Relaxed point defects in Ag3PS4 (Pmn21)

Each is one defect in a periodic cell, named by the atoms that it adds and removes. Nearby atoms may have rearranged, and its site needn't be the most stable one. Unless it was free, the lattice is the bulk crystal's, which may come from another functional.

Mo in place of one Ag atom (Ag17MoP6S24, charge +1), loosely relaxed in r2SCAN:
48
Lattice="0 6.9021 -6.5184 7.6401 0 -6.5184 -7.6401 -6.9021 -6.5184" pbc="T T T"
P 0.032 -1.411 -16.527
Mo 1.808 2.075 -16.404
S -1.737 -2.245 -15.936
S 0.076 0.666 -15.742
Ag -2.055 -2.226 -13.463
Ag 2.058 -2.122 -13.328
Ag 5.595 4.758 -13.288
Ag 0.034 0.949 -13.16
P -3.738 1.306 -13.16
P 3.776 1.297 -13.117
Ag 0.113 -5.805 -12.928
S -2.133 -4.606 -12.572
S -2.056 2.353 -12.61
S 2.106 2.326 -12.504
S -3.684 -0.589 -12.427
S 3.771 -0.576 -12.284
S -0.061 -1.344 -12.04
Ag -1.63 2.188 -10.156
Ag 5.912 2.108 -10.05
Ag -1.705 -4.693 -10.022
P -0.169 -1.307 -10.003
Ag 1.733 2.083 -10.002
Ag -4.047 -0.887 -9.859
Ag 3.687 6.083 -9.801
Ag 3.589 -1.227 -9.636
S -1.89 -2.236 -9.357
S 1.51 -2.669 -9.252
S -5.979 -2.42 -9.274
S -1.695 4.583 -9.256
S 1.68 4.56 -9.302
S -0.049 0.532 -9.11
S -3.857 1.453 -8.975
S 3.84 1.2 -8.775
S -3.865 -5.438 -8.677
Ag 2.209 4.803 -6.869
Ag 2.142 -2.109 -6.837
Ag -2.118 -2.029 -6.85
P 3.838 1.282 -6.722
Ag -0.01 0.934 -6.489
S 2.151 2.323 -6.115
S -2.149 2.292 -6.029
S 3.847 -0.581 -5.858
S -5.431 -4.526 -5.668
S -0.006 -1.388 -5.46
S 0.099 5.552 -5.519
Ag 1.695 1.952 -3.711
P -0.019 -1.328 -3.405
S -0.005 0.546 -2.543

Mo in place of one Ag atom (Ag17MoP6S24, charge -1), loosely relaxed in r2SCAN:
48
Lattice="0 6.9021 -6.5184 7.6401 0 -6.5184 -7.6401 -6.9021 -6.5184" pbc="T T T"
P -0.135 -1.403 -16.546
S 0.179 1.315 -15.597
Ag -2.187 -2.333 -13.565
Ag 1.893 -1.765 -13.419
P -3.818 1.309 -13.387
Ag 5.504 4.467 -13.263
P 3.921 0.97 -13.241
Ag 0.181 1.086 -13.022
S -2.006 2.328 -12.941
Ag 0.105 -6.188 -12.794
S -2.096 -4.672 -12.464
S -3.602 -0.584 -12.498
S 2.338 2.215 -12.491
S 1.358 -4.081 -12.254
S 3.752 -0.769 -12.088
S -0.268 -1.162 -11.965
Ag -1.536 2.283 -10.513
Mo 1.643 -4.328 -10.089
Ag -4.357 -0.545 -10.067
Ag 6.104 1.757 -10.075
Ag 1.88 1.901 -10.085
Ag -5.764 -4.808 -9.989
P -0.328 -1.079 -9.956
Ag -1.891 -4.409 -9.93
Ag 3.824 5.503 -9.69
Ag 3.765 -1.042 -9.557
S -3.986 1.916 -9.636
S 5.973 4.202 -9.439
S -5.982 -2.29 -9.289
S -2.027 -1.935 -9.256
S 1.426 -2.194 -9.184
S 1.661 4.34 -9.186
S -1.667 4.518 -9.249
S -0.13 0.753 -9.093
S -3.676 -5.868 -8.937
S 3.91 1.29 -8.635
Ag 2.316 -2.28 -6.718
Ag -2.086 -2.051 -6.691
Ag 2.293 4.743 -6.742
P 3.867 1.247 -6.581
Ag 0.084 0.831 -6.447
S -2.07 2.051 -5.965
S 2.161 2.247 -5.981
S 3.934 -0.641 -5.782
S 0.04 5.228 -5.586
S 0.111 -1.49 -5.393
P 0.066 -1.443 -3.334
S 0.176 0.407 -2.461

Mo in place of one Ag atom (Ag17MoP6S24, atomic moments summing to 0.8 μB), loosely relaxed in r2SCAN:
48
Lattice="0 6.9021 -6.5184 7.6401 0 -6.5184 -7.6401 -6.9021 -6.5184" pbc="T T T"
Mo 1.745 2.127 -16.677
P 0.007 -1.342 -16.537
S -1.721 -2.22 -15.882
S 0.099 0.711 -15.749
Ag -2.039 -2.195 -13.407
Ag 2.256 -1.877 -13.44
P -3.743 1.326 -13.282
Ag 5.506 4.612 -13.301
Ag 0.149 0.934 -13.129
P 3.913 1.115 -13.116
Ag 0.137 -5.789 -12.811
S -2.03 2.328 -12.749
S -2.132 -4.597 -12.526
S -3.744 -0.551 -12.503
S 2.227 2.257 -12.503
S -0.027 -1.373 -12.023
S 3.852 -0.655 -11.993
Ag -1.501 2.108 -10.299
Ag 1.77 2.022 -10.064
Ag -1.753 -4.66 -9.975
P -0.214 -1.322 -9.991
Ag -4.139 -0.713 -9.88
Ag 5.982 2.111 -9.94
Ag 3.664 5.973 -9.808
Ag 3.533 -1.253 -9.471
S -1.986 -2.158 -9.362
S -3.915 1.686 -9.362
S 1.374 -2.665 -9.306
S -5.986 -2.35 -9.304
S -1.683 4.495 -9.275
S 1.669 4.492 -9.271
S -0.019 0.512 -9.086
S -3.889 -5.491 -8.799
S 3.863 1.208 -8.717
Ag 2.209 -2.227 -6.877
Ag -2.149 -2.002 -6.833
Ag 2.142 4.791 -6.832
P 3.838 1.281 -6.673
Ag -0.017 0.93 -6.415
S 2.146 2.313 -6.064
S -5.419 -4.4 -5.948
S 3.835 -0.603 -5.856
S -2.088 2.256 -5.879
S 0.009 5.56 -5.531
S 0.045 -1.425 -5.445
Ag 1.55 1.997 -3.662
P -0.018 -1.384 -3.391
S -0.007 0.464 -2.462

Mo in place of one Ag atom (Ag17MoP6S24, charge +2, atomic moments summing to 0.8 μB), loosely relaxed in r2SCAN:
48
Lattice="0 6.9021 -6.5184 7.6401 0 -6.5184 -7.6401 -6.9021 -6.5184" pbc="T T T"
P 0.047 -1.409 -16.548
Mo 1.805 2.111 -16.414
S -1.732 -2.198 -15.944
S 0.1 0.706 -15.775
Ag -2.054 -2.201 -13.477
Ag 5.6 4.838 -13.356
Ag 2.04 -2.155 -13.338
Ag 0 0.977 -13.157
P 3.765 1.32 -13.156
Ag 0.007 -5.915 -13.066
P -3.726 1.316 -13.103
S -2.111 -4.575 -12.571
S 2.092 2.339 -12.559
S -2.075 2.375 -12.531
S -3.67 -0.584 -12.396
S 3.773 -0.559 -12.37
S -0.033 -1.34 -12.035
Ag -1.539 2.085 -10.078
Ag 5.917 2.159 -10.132
Ag -1.8 -4.783 -10.024
P -0.119 -1.331 -10.009
Ag 1.733 2.108 -10.039
Ag -3.966 -0.987 -9.832
Ag 3.695 6.16 -9.82
Ag 3.739 -1.135 -9.69
S 1.591 -2.538 -9.283
S -5.973 -2.422 -9.283
S -1.792 -2.303 -9.332
S -1.671 4.534 -9.306
S 1.708 4.578 -9.337
S 0.059 0.463 -9.062
S -3.893 1.405 -8.969
S 3.866 1.267 -8.796
S -3.912 -5.4 -8.607
Ag 2.233 4.853 -6.912
Ag 2.171 -2.09 -6.807
Ag -2.091 -2.049 -6.834
P 3.858 1.323 -6.742
Ag 0.018 1.021 -6.38
S -2.169 2.333 -6.114
S 2.182 2.376 -6.129
S 3.87 -0.538 -5.87
S -5.505 -4.626 -5.713
S 0.008 -1.366 -5.499
S 0.118 5.518 -5.534
Ag 1.656 1.941 -3.752
P -0.002 -1.343 -3.447
S -0.041 0.541 -2.604

Mo in place of one Ag atom (Ag17MoP6S24, charge -2, atomic moments summing to 0.8 μB), loosely relaxed in r2SCAN:
48
Lattice="0 6.9021 -6.5184 7.6401 0 -6.5184 -7.6401 -6.9021 -6.5184" pbc="T T T"
P -0.101 -1.441 -16.519
S 0.137 1.398 -15.549
Ag -2.201 -2.323 -13.539
Ag 1.882 -1.881 -13.362
P -3.786 1.366 -13.374
P 3.942 1.024 -13.267
Ag 5.5 4.513 -13.249
Ag 0.274 1.103 -13.036
S -1.932 2.324 -12.938
Ag 0.161 -6.353 -12.789
S -2.079 -4.704 -12.494
S -3.629 -0.574 -12.523
S 2.391 2.258 -12.454
S 1.187 -4.141 -12.279
S 3.752 -0.746 -12.149
S -0.256 -1.088 -11.938
Ag -1.675 2.32 -10.473
Mo 1.553 -4.258 -10.109
Ag -4.321 -0.64 -10.054
Ag 1.855 1.86 -10.08
Ag -5.7 -4.819 -9.977
Ag -1.899 -4.374 -9.964
Ag 6.091 1.733 -10.049
P -0.308 -1.029 -9.938
S -4.062 1.865 -9.731
Ag 3.778 -0.985 -9.648
Ag 3.873 5.493 -9.609
S 5.999 4.166 -9.403
S -5.957 -2.357 -9.262
S -2.008 -1.913 -9.259
S 1.455 -2.115 -9.175
S 1.656 4.331 -9.231
S -1.682 4.552 -9.238
S -0.185 0.809 -9.076
S -3.626 -5.874 -8.932
S 3.889 1.303 -8.634
Ag 2.282 -2.252 -6.757
Ag 2.297 4.752 -6.808
Ag -2.097 -2.082 -6.703
P 3.866 1.245 -6.579
Ag 0.091 0.834 -6.448
S 2.167 2.254 -5.982
S -2.046 2.06 -5.947
S 3.911 -0.638 -5.769
S 0.058 5.085 -5.562
S 0.094 -1.482 -5.4
P 0.061 -1.438 -3.342
S 0.204 0.403 -2.472

Mo in place of one Ag atom (Ag17MoP6S24, charge -3), loosely relaxed in r2SCAN:
48
Lattice="0 6.9021 -6.5184 7.6401 0 -6.5184 -7.6401 -6.9021 -6.5184" pbc="T T T"
P 0.508 -1.324 -16.35
S -1.293 -2.478 -16.053
Ag 1.476 2.119 -15.676
S -0.054 0.273 -15.074
Ag -1.913 -2.052 -13.726
P -3.835 1.201 -13.551
P 4.012 1.25 -13.167
Ag 1.42 -3.01 -13.056
Mo -0.105 -5.722 -12.967
S -2.139 2.211 -12.785
S -3.787 -0.801 -12.706
Ag 0.296 1.484 -12.691
S 3.61 -0.648 -12.549
S 2.543 2.536 -12.462
S 7.073 5.963 -12.529
S -1.655 -4.28 -12.417
S 0.048 -1.087 -12.017
S 1.679 -5.164 -11.773
Ag -1.695 2.114 -10.305
Ag -5.444 -4.461 -10.227
Ag -1.351 -5.025 -10.053
Ag -3.72 -0.851 -10.144
Ag 1.55 2.154 -10.084
P -0.026 -1.334 -10.01
Ag 3.83 -0.694 -10.011
Ag 5.874 1.864 -9.927
Ag 4.018 5.461 -9.866
S -1.663 -2.381 -9.384
S 1.736 -2.294 -9.435
S 1.639 4.584 -9.355
S -3.569 -5.855 -9.118
S -0.092 0.522 -9.134
S -5.549 -2.316 -8.857
S -3.697 1.382 -8.716
S 3.655 1.513 -8.699
Ag 5.066 -1.365 -7.5
Ag 2.242 -1.894 -7.044
Ag -2.206 -2.113 -6.861
Ag 1.618 4.948 -6.759
Ag -0.079 0.217 -6.603
P 3.435 1.714 -6.578
S 1.467 2.348 -6.127
S -1.87 1.969 -5.95
S 3.592 -0.25 -5.82
S 0.065 -2.115 -5.69
P 0.03 -1.27 -3.749
S -1.698 -2.319 -3.037
S 0.375 1.414 -2.047

Fe in place of one Ag atom (Ag17FeP6S24, charge +1, atomic moments summing to 3.7 μB), loosely relaxed in r2SCAN:
48
Lattice="0 6.9021 -6.5184 7.6401 0 -6.5184 -7.6401 -6.9021 -6.5184" pbc="T T T"
P 0.043 -1.329 -16.525
Fe 1.87 2.089 -16.45
S -1.704 -2.203 -15.886
S 0.113 0.659 -15.758
Ag -2.069 -2.113 -13.419
Ag 5.536 4.842 -13.382
Ag 2.088 -2.154 -13.327
P 3.759 1.353 -13.189
Ag -0.007 -5.91 -13.068
Ag -0.024 0.978 -13.115
P -3.786 1.332 -13.109
S -2.134 -4.546 -12.581
S 2.091 2.373 -12.565
S -2.12 2.37 -12.507
S 3.802 -0.519 -12.387
S -3.737 -0.555 -12.342
S -0.007 -1.362 -12.017
Ag -1.786 -4.844 -10.076
Ag 1.761 2.089 -10.071
Ag 5.907 2.18 -10.144
P -0.065 -1.38 -9.98
Ag -1.619 2.005 -10.05
Ag -3.875 -1 -9.76
Ag 3.724 6.096 -9.752
Ag 3.759 -1.148 -9.633
S 1.612 -2.509 -9.31
S -5.973 -2.375 -9.289
S -1.743 -2.359 -9.322
S -1.664 4.511 -9.321
S 1.695 4.571 -9.315
S 0.082 0.451 -9.08
S 3.865 1.279 -8.772
S -3.861 1.374 -8.805
S -3.908 -5.416 -8.629
Ag 2.191 -2.057 -6.86
Ag 2.175 4.864 -6.87
Ag -2.103 -2.059 -6.833
P 3.835 1.337 -6.722
Ag 0.001 0.98 -6.458
S -2.162 2.348 -6.13
S 2.151 2.373 -6.107
S -5.513 -4.608 -5.813
S 3.855 -0.516 -5.836
S 0.023 -1.377 -5.496
S 0.053 5.538 -5.522
Ag 1.648 2.011 -3.688
P -0.004 -1.344 -3.448
S -0.063 0.542 -2.619

Fe in place of one Ag atom (Ag17FeP6S24, charge +3, atomic moments summing to 3.7 μB), loosely relaxed in r2SCAN:
48
Lattice="0 6.9021 -6.5184 7.6401 0 -6.5184 -7.6401 -6.9021 -6.5184" pbc="T T T"
P 0.057 -1.335 -16.52
Fe 1.871 2.107 -16.458
S -1.693 -2.194 -15.872
S 0.138 0.675 -15.736
Ag -2.055 -2.142 -13.405
Ag 5.572 4.87 -13.376
Ag 2.066 -2.184 -13.296
P 3.75 1.359 -13.174
Ag -0.041 -5.939 -13.089
Ag -0.033 0.981 -13.108
P -3.763 1.311 -13.091
S -2.148 -4.557 -12.566
S -2.115 2.378 -12.49
S 2.089 2.364 -12.539
S 3.83 -0.545 -12.437
S -3.721 -0.576 -12.343
S 0.001 -1.368 -12.026
Ag 5.889 2.177 -10.176
Ag -1.848 -4.913 -10.065
P -0.079 -1.403 -9.997
Ag -1.615 2.02 -10.039
Ag 1.743 2.124 -10.021
Ag 3.783 -1.07 -9.755
Ag -3.859 -0.97 -9.781
Ag 3.776 6.14 -9.771
S 1.617 -2.522 -9.301
S -5.953 -2.357 -9.27
S -1.754 -2.385 -9.334
S -1.679 4.522 -9.316
S 1.714 4.6 -9.314
S 0.08 0.43 -9.092
S 3.861 1.305 -8.771
S -3.871 1.408 -8.815
S -3.943 -5.405 -8.597
Ag -2.044 -2.065 -6.851
Ag 2.184 4.844 -6.861
Ag 2.16 -2.059 -6.838
P 3.811 1.343 -6.718
Ag 0.004 0.928 -6.515
S -2.154 2.34 -6.168
S 2.118 2.362 -6.111
S 3.836 -0.526 -5.851
S -5.511 -4.631 -5.753
S 0.023 -1.405 -5.478
S 0.071 5.542 -5.512
Ag 1.636 2.061 -3.675
P -0.003 -1.342 -3.426
S -0.087 0.565 -2.635

Fe in place of one Ag atom (Ag17FeP6S24, charge -1, atomic moments summing to 3.7 μB), loosely relaxed in r2SCAN:
48
Lattice="0 6.9021 -6.5184 7.6401 0 -6.5184 -7.6401 -6.9021 -6.5184" pbc="T T T"
Fe 1.824 2.189 -16.666
P 0.043 -1.253 -16.512
S -1.642 -2.231 -15.833
S 0.098 0.719 -15.801
Ag -2.062 -2.083 -13.369
Ag 5.417 4.652 -13.353
Ag 2.298 -1.969 -13.336
P -3.804 1.361 -13.255
Ag 0.11 0.913 -13.148
P 3.864 1.051 -13.148
Ag 0.049 -5.874 -13
S -2.063 2.343 -12.777
S -2.13 -4.554 -12.563
S -3.792 -0.514 -12.45
S 2.191 2.218 -12.497
S -0.01 -1.382 -11.991
S 3.85 -0.663 -11.886
Ag -1.599 2.009 -10.333
Ag 1.784 2.033 -10.053
Ag -1.771 -4.64 -10.021
Ag 5.921 2.103 -10.012
P -0.155 -1.335 -9.948
Ag -4.019 -0.566 -9.75
Ag 3.799 5.952 -9.761
Ag 3.662 -1.399 -9.404
S 1.387 -2.637 -9.268
S -5.933 -2.247 -9.285
S -1.943 -2.142 -9.327
S -3.868 1.871 -9.306
S -1.552 4.452 -9.275
S 1.745 4.541 -9.296
S -0.009 0.517 -9.098
S -3.896 -5.498 -8.784
S 3.854 1.166 -8.711
Ag 2.304 -2.278 -6.879
Ag -2.183 -1.962 -6.787
Ag 2.101 4.83 -6.829
P 3.83 1.319 -6.678
Ag -0.084 0.917 -6.45
S 2.118 2.325 -6.09
S -5.496 -4.501 -6.019
S -2.144 2.263 -5.941
S 3.836 -0.553 -5.824
S 0.098 -1.424 -5.477
S -0.016 5.542 -5.514
Ag 1.639 2.129 -3.633
P 0.043 -1.361 -3.43
S 0.02 0.512 -2.567

Fe in place of one Ag atom (Ag17FeP6S24, charge -3, atomic moments summing to 3.7 μB), loosely relaxed in r2SCAN:
48
Lattice="0 6.9021 -6.5184 7.6401 0 -6.5184 -7.6401 -6.9021 -6.5184" pbc="T T T"
P -0.072 -1.499 -16.397
S 0.035 1.496 -16.048
S 3.603 2.733 -15.66
Ag 0.157 0.937 -13.609
Ag -2.391 -2.177 -13.419
Ag 1.938 -1.858 -13.368
P -3.834 1.338 -13.263
Ag 5.437 4.511 -13.309
P 3.776 0.836 -13.199
S -2.105 2.324 -12.774
S -2.194 -4.638 -12.476
S 2.175 2.032 -12.474
S -3.906 -0.445 -12.274
Ag 0.037 -6.049 -12.196
S -0.275 -1.188 -12.125
S 3.834 -0.865 -11.952
Fe 1.746 -4.309 -10.374
Ag -2.014 2.045 -10.314
Ag -5.775 -4.724 -10.155
Ag 6.028 1.635 -10.222
P -0.294 -1.057 -10.057
Ag 2.059 2.009 -9.994
Ag -2.081 -4.113 -9.79
Ag 4.319 5.691 -9.611
S -2.157 -1.679 -9.378
Ag 3.929 -1.546 -9.394
S -5.794 -2.241 -9.343
S 1.235 -2.183 -9.34
S -0.115 0.834 -9.291
S 2.057 4.512 -9.347
Ag -4.507 0.09 -9.227
S 6.125 3.997 -9.222
S -1.204 4.384 -9.208
S -3.792 -5.752 -8.784
S 3.931 0.928 -8.672
Ag 2.44 -2.463 -6.909
Ag -2.024 -1.983 -6.852
Ag 2.135 4.768 -6.813
Ag -0.045 0.72 -6.653
P 3.857 1.171 -6.634
S -5.558 -4.456 -6.199
S -2.18 2.01 -6.088
S 2.109 2.186 -6.149
S 3.893 -0.657 -5.71
S 0.254 -1.552 -5.512
S -0.032 5.2 -5.492
P 0.314 -1.427 -3.443
S 0.272 0.436 -2.614

Fe in place of one Ag atom (Ag17FeP6S24, charge -2, atomic moments summing to 2.9 μB), relaxed in r2SCAN:
48
Lattice="0 6.9021 -6.5184 7.6401 0 -6.5184 -7.6401 -6.9021 -6.5184" pbc="T T T"
Fe 1.707 2.203 -16.772
P 0.069 -1.253 -16.526
S 0.12 0.83 -15.913
S -1.546 -2.339 -15.777
Ag 2.219 -1.932 -13.382
Ag 5.404 4.539 -13.357
Ag -2.181 -2.062 -13.334
Ag 0.12 0.83 -13.331
P -3.822 1.383 -13.28
P 3.85 0.938 -13.173
Ag 0.034 -5.885 -12.916
S -2.043 2.298 -12.775
S -2.16 -4.567 -12.569
S 2.175 2.1 -12.496
S -3.876 -0.465 -12.399
S -0.083 -1.373 -11.989
S 3.836 -0.763 -11.87
Ag -1.789 1.946 -10.302
Ag -1.814 -4.474 -9.975
Ag 1.922 2.004 -10.033
Ag 5.932 2.016 -10
P -0.246 -1.303 -9.938
Ag 3.987 5.906 -9.757
Ag -3.967 -0.069 -9.686
S -5.81 -2.112 -9.35
Ag 3.672 -1.686 -9.424
S -2.108 -1.97 -9.333
S 1.912 4.538 -9.319
S 1.166 -2.625 -9.196
S -0.033 0.59 -9.16
S -3.97 2.431 -9.181
S -1.372 4.434 -9.236
S -3.865 -5.54 -8.813
S 3.883 1 -8.707
Ag 2.26 -2.365 -6.805
Ag -2.156 -2.042 -6.759
Ag 2.097 4.776 -6.821
P 3.838 1.243 -6.681
Ag -0.081 0.859 -6.545
S 2.121 2.262 -6.106
S -5.523 -4.455 -6.05
S -2.163 2.157 -5.933
S 3.876 -0.614 -5.801
S 0.142 -1.431 -5.464
S -0.033 5.49 -5.534
Ag 1.688 2.265 -3.594
P 0.182 -1.37 -3.402
S 0.141 0.52 -2.569

Fe in place of one Ag atom (Ag17FeP6S24, atomic moments summing to 2.9 μB), loosely relaxed in r2SCAN:
48
Lattice="0 6.9021 -6.5184 7.6401 0 -6.5184 -7.6401 -6.9021 -6.5184" pbc="T T T"
P 0.032 -1.306 -16.504
Fe 1.86 2.089 -16.424
S -1.703 -2.238 -15.886
S 0.109 0.667 -15.751
Ag -2.051 -2.116 -13.42
Ag 5.529 4.831 -13.37
Ag 2.112 -2.188 -13.303
P 3.773 1.343 -13.205
Ag -0.009 0.962 -13.145
P -3.787 1.34 -13.13
Ag 0.081 -5.852 -12.992
S -2.136 -4.565 -12.599
S 2.103 2.36 -12.56
S -2.092 2.356 -12.535
S -3.734 -0.557 -12.369
S 3.807 -0.526 -12.373
S -0.01 -1.348 -12.022
Ag -1.748 -4.8 -10.088
Ag -1.629 2.039 -10.068
Ag 1.758 2.075 -10.078
Ag 5.923 2.143 -10.13
P -0.089 -1.377 -9.978
Ag -3.93 -0.914 -9.766
Ag 3.755 6.065 -9.748
Ag 3.665 -1.21 -9.643
S 1.561 -2.607 -9.332
S -5.978 -2.366 -9.28
S -1.804 -2.312 -9.338
S -1.67 4.541 -9.319
S 1.696 4.566 -9.312
S 0.058 0.471 -9.09
S 3.859 1.24 -8.778
S -3.847 1.443 -8.813
S -3.881 -5.435 -8.661
Ag 2.184 -2.078 -6.935
Ag 2.157 4.872 -6.862
Ag -2.108 -2.07 -6.837
P 3.831 1.32 -6.729
Ag -0.007 0.98 -6.476
S -2.152 2.347 -6.104
S 2.152 2.366 -6.11
S 3.82 -0.535 -5.845
S -5.45 -4.587 -5.723
S 0.032 -1.369 -5.488
S 0.038 5.554 -5.511
Ag 1.663 2.038 -3.672
P -0.001 -1.334 -3.44
S -0.034 0.546 -2.592

Fe in place of one Ag atom (Ag17FeP6S24, charge +2, atomic moments summing to 4.5 μB), loosely relaxed in r2SCAN:
48
Lattice="0 6.9021 -6.5184 7.6401 0 -6.5184 -7.6401 -6.9021 -6.5184" pbc="T T T"
P 0.056 -1.331 -16.534
Fe 1.874 2.101 -16.461
S -1.698 -2.183 -15.887
S 0.144 0.669 -15.734
Ag -2.065 -2.142 -13.424
Ag 5.554 4.864 -13.388
Ag 2.068 -2.185 -13.317
P 3.753 1.35 -13.168
Ag -0.022 -5.908 -13.086
Ag -0.029 0.987 -13.09
P -3.765 1.306 -13.098
S -2.144 -4.555 -12.552
S 2.091 2.37 -12.553
S -2.126 2.38 -12.498
S 3.798 -0.537 -12.407
S -3.723 -0.579 -12.339
S -0.005 -1.365 -12.024
Ag 5.902 2.196 -10.161
Ag -1.605 2.008 -10.052
Ag -1.814 -4.901 -10.047
P -0.082 -1.392 -9.993
Ag 1.746 2.111 -10.041
Ag -3.857 -0.979 -9.755
Ag 3.744 6.117 -9.772
Ag 3.782 -1.105 -9.675
S 1.614 -2.527 -9.308
S -5.962 -2.368 -9.286
S -1.745 -2.381 -9.319
S -1.662 4.508 -9.316
S 1.702 4.584 -9.32
S 0.081 0.429 -9.082
S 3.868 1.296 -8.772
S -3.866 1.406 -8.815
S -3.943 -5.418 -8.606
Ag 2.178 -2.06 -6.866
Ag 2.184 4.864 -6.883
Ag -2.077 -2.045 -6.848
P 3.828 1.337 -6.719
Ag 0.003 0.967 -6.473
S -2.166 2.348 -6.15
S 2.141 2.372 -6.116
S -5.51 -4.631 -5.759
S 3.846 -0.528 -5.848
S 0.023 -1.38 -5.493
S 0.07 5.552 -5.523
Ag 1.609 2.029 -3.708
P -0.004 -1.341 -3.446
S -0.078 0.552 -2.624
